Relaxed surfaces of MgSiO3 (R-3)

Miller indices refer to the conventional cell with roughly a = 4.7 Å, c = 13.6 Å. A slab's termination, or an adsorbate's site, needn't be the most stable one. Unless it was free, the lattice is the bulk crystal's, which may come from another functional.

A (10-11) slab (6 Mg, 18 O and 6 Si atoms), relaxed in r2SCAN:
30
Lattice="4.7307 0 0 -2.3654 4.7224 0 0 0 25.7269" pbc="T T F"
O 3.607 1.738 6.958
O 1.114 0.127 7.688
Si 0.068 1.332 7.888
Mg 2.659 3.081 7.96
O 0.794 2.7 8.544
Mg -0.013 4.596 9.308
O 4.105 0.851 9.359
O -1.364 3.137 10.074
Si 0.017 2.031 10.427
O 1.56 1.251 10.707
O 0.881 3.437 11.061
Si 2.399 2.691 11.51
O 3.824 1.585 11.796
Mg 2.362 0.069 12.229
O -1.763 3.925 12.613
O 1.763 1.982 13.114
Mg 0.003 1.116 13.498
O 0.907 4.322 13.931
Si 2.332 3.216 14.217
O -0.881 2.47 14.666
O -1.56 4.656 15.02
Si -0.017 3.876 15.3
O 1.364 2.77 15.653
O 2.991 0.334 16.368
Mg 0.013 1.311 16.419
O -0.794 3.207 17.183
Mg 2.072 2.826 17.766
Si -0.068 4.575 17.839
O 1.252 1.058 18.039
O 1.124 4.169 18.769

A (0001) slab (6 Mg, 18 O and 6 Si atoms), relaxed in r2SCAN:
30
Lattice="4.7307 0 0 -2.3654 4.0969 0 0 0 27.1687" pbc="T T F"
Mg 0 0 7.613
O 1.825 0.014 8.047
O 3.806 1.574 8.047
O 1.465 2.51 8.047
Si 0 2.731 8.962
Si 2.365 1.366 9.083
O 0.843 1.535 10.041
O -1.458 2.6 10.041
O 0.615 4.06 10.041
Mg 0 0 10.991
Mg 0 2.731 11.668
O 1.439 0.146 12.587
O 3.885 1.174 12.587
O 1.772 2.777 12.587
Si 2.365 1.366 13.459
Si 0 0 13.71
O 3.211 0.192 14.582
O 0.926 1.22 14.582
O 2.959 2.685 14.582
Mg 0 2.731 15.501
Mg 2.365 1.366 16.178
O -0.615 1.403 17.128
O 1.458 2.863 17.128
O -0.843 3.928 17.128
Si 0 0 18.085
Si 0 2.731 18.207
O 0.54 1.352 19.121
O -1.465 2.953 19.121
O 0.924 3.889 19.121
Mg 2.365 1.366 19.555

A (2-1-16) slab (14 Mg, 42 O and 14 Si atoms), relaxed in r2SCAN:
70
Lattice="7.0906 0 0 -3.1563 7.5616 0 0 0 24.7514" pbc="T T F"
O -0.335 2.86 6.857
O 2.778 7.422 7.028
O 3.933 4.252 7.121
Mg 4.373 6.269 7.182
O 1.171 0.701 7.319
O -0.936 5.319 7.33
Mg 3.132 1.223 7.362
Si -0.542 1.309 7.451
Si 5.455 3.708 7.582
O 4.869 1.976 7.823
Mg 2.447 4.05 8.334
O -0.088 7.396 8.772
O 2.23 2.199 8.97
O 1.055 5.09 9.031
Si -0.53 5.689 8.982
Si 1.414 0.593 9.187
O -0.241 1.23 9.163
O -1.378 4.038 9.233
O -2.174 6.471 9.267
Mg 4.889 0.39 9.39
O 2.974 4.191 10.355
Mg -0.835 2.65 10.521
O 4.218 1.877 10.663
Si 2.574 2.526 10.701
O 2.191 6.608 10.683
Si 1.39 5.038 10.819
O -0.297 5.662 10.798
O 1.749 0.919 10.861
Mg 4.676 5.03 10.865
O 0.959 3.304 11.049
O 6.142 1.136 12.038
Mg -0.808 7.035 12.112
O 5.315 3.552 12.207
O 4.227 6.377 12.289
Si 2.56 6.989 12.31
Si 4.531 1.89 12.442
O 2.864 2.502 12.462
O 1.776 5.327 12.545
Mg 0.808 1.845 12.639
O 4.105 0.182 12.713
O -0.959 5.575 13.703
O 1.407 0.398 13.891
Si -1.39 3.841 13.933
Mg 2.414 3.85 13.886
O 0.297 3.217 13.954
O 4.899 2.271 14.069
Si -2.574 6.353 14.05
O 2.873 7.002 14.089
Mg 0.835 6.23 14.23
O 4.116 4.688 14.396
Mg 5.357 0.927 15.362
O 2.174 2.408 15.484
O 1.378 4.841 15.518
O 3.398 0.087 15.588
Si 1.742 0.725 15.564
O -1.055 3.789 15.72
Si 0.53 3.191 15.769
O -2.23 6.68 15.781
O 0.088 1.483 15.98
Mg 4.644 4.829 16.418
O 2.222 6.903 16.928
Si 1.635 5.171 17.169
Si 3.699 0.009 17.301
Mg 0.024 0.095 17.389
O 1.986 0.617 17.433
O 0.936 3.56 17.421
Mg 2.717 2.61 17.57
O 3.158 4.627 17.63
O 4.313 1.457 17.723
O 0.335 6.019 17.895

A (10-10) slab (16 Mg, 48 O and 16 Si atoms), relaxed in r2SCAN:
80
Lattice="4.7307 0 0 0 13.562 0 0 0 25.633" pbc="T T F"
O 3.395 2.672 6.861
O 0.849 0.831 6.976
Mg 4.714 12.633 7.306
O 2.853 12.135 7.502
Si 4.629 2.003 7.566
Mg 2.534 3.772 8.206
O 1.153 7.517 8.223
O 3.306 5.58 8.337
Mg 2.184 0.357 8.519
O 0.693 3.108 8.558
O 4.015 1.143 8.883
Si 2.283 6.69 8.937
Si 2.508 11.285 8.927
O 0.949 12.231 8.949
O 3.899 10.289 8.968
Mg 0.125 8.564 9.541
Mg 4.54 4.924 9.893
O 1.503 10.217 9.869
O 3.281 12.278 10.046
O 3.073 7.656 10.062
Si 4.714 2.063 10.2
O 3.319 3.216 10.161
O 1.594 5.745 10.151
Si 0.044 11.32 10.181
O 1.516 1.219 10.27
O 0.85 3.226 11.208
O 3.805 1.266 11.414
Si 2.367 2.385 11.444
Mg 2.428 9.334 11.417
Si 2.299 6.63 11.506
O 0.909 7.778 11.513
O 4.195 10.268 11.477
O 0.679 12.238 11.535
Mg 2.381 13.236 11.475
O 3.821 5.757 11.612
O 3.152 7.779 12.602
Mg 4.719 4.218 12.723
O 1.378 5.786 12.693
O 1.768 1.255 12.793
O 2.962 3.266 12.84
Si 4.686 6.945 12.764
Mg 0.012 0.302 12.91
Si 0.045 11.138 12.869
O 3.353 12.297 12.94
O 1.578 10.304 13.031
O 0.91 12.325 14.021
O 4.052 5.845 14.098
O 3.821 10.304 14.12
Si 2.432 11.453 14.127
Si 2.364 2.136 14.189
O 0.926 3.255 14.219
Mg 2.35 4.847 14.158
O 0.535 7.815 14.156
Mg 2.303 8.748 14.216
O 3.881 1.294 14.425
Si 0.017 2.458 15.433
O 3.214 3.302 15.363
O 1.412 1.305 15.472
Si 4.687 6.763 15.452
O 3.137 12.338 15.482
O 1.45 5.805 15.587
O 1.658 10.427 15.571
Mg 0.191 13.159 15.74
O 3.228 7.866 15.764
Mg 4.606 9.519 16.092
O 0.716 3.377 16.75
O 3.781 5.852 16.684
Si 2.223 6.798 16.706
O 0.831 7.793 16.665
Si 2.447 11.393 16.696
O 4.038 1.412 17.075
Mg 2.546 4.163 17.114
O 1.424 12.503 17.296
Mg 2.197 0.749 17.427
O 3.578 10.566 17.41
Si 0.102 2.517 18.067
O 1.878 5.948 18.131
Mg 0.016 5.45 18.327
O 3.882 3.69 18.657
O 1.336 1.848 18.772

A (2-1-13) slab (20 Mg, 60 O and 20 Si atoms), relaxed in r2SCAN:
100
Lattice="8.1939 0 0 -2.7313 10.2042 0 0 0 25.1298" pbc="T T F"
Mg 6.406 5.554 7.52
O -0.466 4.191 7.716
O -1.65 9.251 7.764
O 1.704 9.193 7.874
O 2.967 4.289 8.024
O 5.397 2.1 8.185
O 4.195 7.13 8.2
Mg 1.286 0.881 8.274
Mg 0.055 8.309 8.326
O 5.354 4.321 8.424
Si 4.003 3.12 8.515
Si 6.738 3.127 8.55
Si 2.785 8.142 8.521
O 4.051 9.382 8.493
Si 5.393 8.383 8.586
O 2.925 1.805 8.672
O -0.31 1.853 8.683
O 1.578 6.831 8.695
O -1.518 7.008 8.654
Mg 1.215 4.699 8.82
Mg 5.294 0.408 9.282
Mg 4.003 5.519 9.47
O 3.932 3.285 10.206
O 6.945 3.302 10.22
O 2.598 8.311 10.209
O 5.661 8.369 10.248
O 1.282 3.169 10.333
O 1.327 0.858 10.399
Si -0.067 1.931 10.439
O -0.023 8.184 10.359
Si 2.707 2.037 10.517
O 0.032 5.879 10.47
Si -1.347 6.958 10.478
Si 1.374 7.092 10.578
O 3.902 0.739 10.755
O 6.894 0.742 10.812
O 2.55 5.798 10.797
O 5.582 5.816 10.798
Mg 5.438 3.762 11.397
Mg 4.086 8.881 11.38
Mg -1.251 9.458 11.541
Mg 0.071 4.323 11.647
O -0.167 2.253 12.19
O -1.492 7.31 12.217
O 2.849 2.133 12.284
O 1.498 7.212 12.329
Si 4.101 0.783 12.467
O 5.385 2.08 12.497
Si 2.763 5.874 12.531
O 4.055 7.175 12.494
Si 6.796 1.04 12.599
O 4.174 4.835 12.633
O 2.774 9.944 12.636
Si 5.458 6.131 12.663
O 6.711 4.781 12.846
O 5.33 9.907 12.8
O 1.532 4.661 12.94
O 0.126 9.809 12.913
Mg 1.295 2.592 13.483
Mg -0.114 7.66 13.589
Mg 4.121 3.152 13.733
Mg 2.742 8.237 13.75
O 3.978 1.099 14.332
O 7.009 1.117 14.333
O 2.666 6.173 14.317
O 5.658 6.176 14.375
Si 6.853 4.877 14.613
Si 5.454 10.026 14.552
O 1.334 1.035 14.659
Si 1.432 4.984 14.69
O 0.038 6.056 14.731
Si -0.018 10.16 14.652
O 0.084 3.746 14.797
O -1.343 8.935 14.771
O 2.614 3.612 14.91
O 5.627 3.629 14.924
O 1.167 8.75 14.882
O 4.23 8.807 14.921
Mg 5.556 1.396 15.659
Mg 4.265 6.507 15.848
Mg 0.15 2.215 16.31
O 7.982 0.084 16.435
O 1.675 5.062 16.447
O 6.634 5.109 16.458
Si 1.436 8.735 16.544
O 0.153 10.11 16.476
Si 2.821 3.787 16.58
Si 5.556 3.795 16.615
O 2.777 7.736 16.637
Si 4.043 8.976 16.609
O 4.205 2.593 16.706
Mg -1.421 8.809 16.803
O 4.162 4.815 16.945
Mg 0.08 6.033 16.855
O 2.633 9.988 16.93
O 6.593 2.625 17.106
O 5.124 7.926 17.256
O 1.832 2.723 17.413
O 0.285 7.867 17.366
Mg 3.153 1.36 17.61
